Relaxed surfaces of PdPAs (Cc)

Miller indices refer to the conventional cell with roughly a = 7.0 Å, b = 6.1 Å, c = 6.1 Å, beta = 121.8°. A slab's termination, or an adsorbate's site, needn't be the most stable one. Unless it was free, the lattice is the bulk crystal's, which may come from another functional.

A (100) slab (10 As, 10 P and 10 Pd atoms), relaxed in r2SCAN with the first 6 atoms held:
30
Lattice="6.0408 0 0 0 6.053 0 0 0 27.0767" pbc="T T F"
As 5.313 1.684 13.183
As 0.728 4.711 13.183
Pd 1.58 0.926 13.545
Pd 4.46 3.952 13.545
P 3.732 0.095 13.894
P 2.308 3.122 13.894
As 0.686 1.217 7.456
As 5.355 4.244 7.456
Pd 4.467 0.405 7.591
Pd 1.574 3.432 7.591
P 3.747 2.602 7.843
P 2.294 5.628 7.843
As 3.737 2.847 10.17
As 2.304 5.873 10.17
Pd 1.419 2.084 10.491
Pd 4.622 5.111 10.491
P 5.316 1.264 10.883
P 0.725 4.29 10.883
As 3.763 0.516 16.195
As 2.277 3.543 16.195
Pd 4.583 2.797 16.591
Pd 1.458 5.823 16.591
P 0.697 1.962 16.916
P 5.344 4.988 16.916
As 0.741 2.206 19.247
As 5.3 5.233 19.247
Pd 4.448 1.453 19.5
Pd 1.593 4.48 19.5
P 2.359 0.563 19.612
P 3.682 3.59 19.612

A (010) slab (10 As, 10 P and 10 Pd atoms), relaxed in r2SCAN:
30
Lattice="6.053 0 0 -2.4459 6.0427 0 0 0 27.9581" pbc="T T F"
As 4.845 1.108 7.197
P 1.76 4.933 7.217
Pd -0.328 4.696 8.03
Pd 0.974 1.329 8.167
P 3.199 1.851 8.702
As 3.423 4.18 8.676
P 0.082 1.862 10.157
As 0.46 4.177 10.193
Pd 3.97 1.5 10.895
Pd 2.715 4.559 11.029
As 1.692 1.161 11.734
P -1.151 4.893 11.756
As 4.713 1.153 13.209
P 1.903 4.897 13.19
Pd -0.296 4.543 13.903
Pd 0.927 1.522 14.055
As 3.49 4.174 14.749
P 3.126 1.875 14.768
P 0.072 1.872 16.202
As 0.469 4.182 16.224
Pd 3.938 1.537 16.929
Pd 2.747 4.522 17.063
As 1.683 1.156 17.765
P -1.141 4.883 17.801
As 4.646 1.159 19.282
P 1.976 4.872 19.256
Pd -0.249 4.351 19.791
Pd 0.895 1.675 19.928
P 2.983 1.912 20.741
As 3.622 4.129 20.761

A (110) slab (8 As, 8 P and 8 Pd atoms), relaxed in r2SCAN with the first 12 atoms held:
24
Lattice="4.6372 0 0 2.283 5.5765 0 0 0 30.5094" pbc="T T F"
Pd 4.319 0.871 11.412
P 3.712 2.998 12.174
P 1.179 0.601 13.181
Pd 5.018 4.451 13.449
As 2.054 2.695 13.796
As 4.18 0.307 14.825
Pd 3.616 2.532 15.684
P 3.009 4.659 16.446
P 5.114 2.262 17.453
Pd 2.032 0.536 17.721
As 5.989 4.356 18.068
As 3.477 1.968 19.097
Pd 2.544 4.727 7.466
P 4.457 1.321 7.744
P 4.192 4.526 8.954
Pd 5.741 2.755 9.115
As 2.861 1.057 9.431
As 2.529 4.221 10.566
Pd 2.934 4.206 19.925
P 4.719 0.773 20.689
P 4.297 3.997 21.796
Pd 1.336 2.333 22.006
As 3.165 0.382 22.351
As 2.52 4.02 23.349

A (111) slab (10 As, 10 P and 10 Pd atoms), relaxed in r2SCAN with the first 10 atoms held:
30
Lattice="4.6372 0 0 1.5803 8.4043 0 0 0 27.9185" pbc="T T F"
As 2.528 4.312 11.54
As 2.757 1.043 12.274
P 3.462 7.332 12.809
P 3.712 4.082 13.559
Pd 5.018 5.981 13.918
Pd 4.319 1.863 13.984
As 1.826 7.914 14.375
As 2.054 4.645 15.109
P 1.179 2.53 15.644
P 3.009 7.684 16.393
P 1.164 0.954 7.536
P 2.231 5.258 7.887
Pd 3.614 7.204 8.183
Pd 2.522 2.944 8.448
As 3.603 0.727 8.585
As 5.185 5.776 9.356
P 4.147 3.723 9.947
P 4.42 0.476 10.757
Pd 1.079 2.378 11.087
Pd 1.981 6.661 11.144
Pd 2.742 1.178 16.749
Pd 3.596 5.469 16.824
As 4.179 3.115 17.194
As 6.008 8.235 17.976
P 4.981 6.186 18.547
P 5.09 2.875 19.333
Pd 1.497 0.803 19.509
Pd 1.817 4.778 19.656
As 3.365 6.749 20.045
As 2.973 2.699 20.507
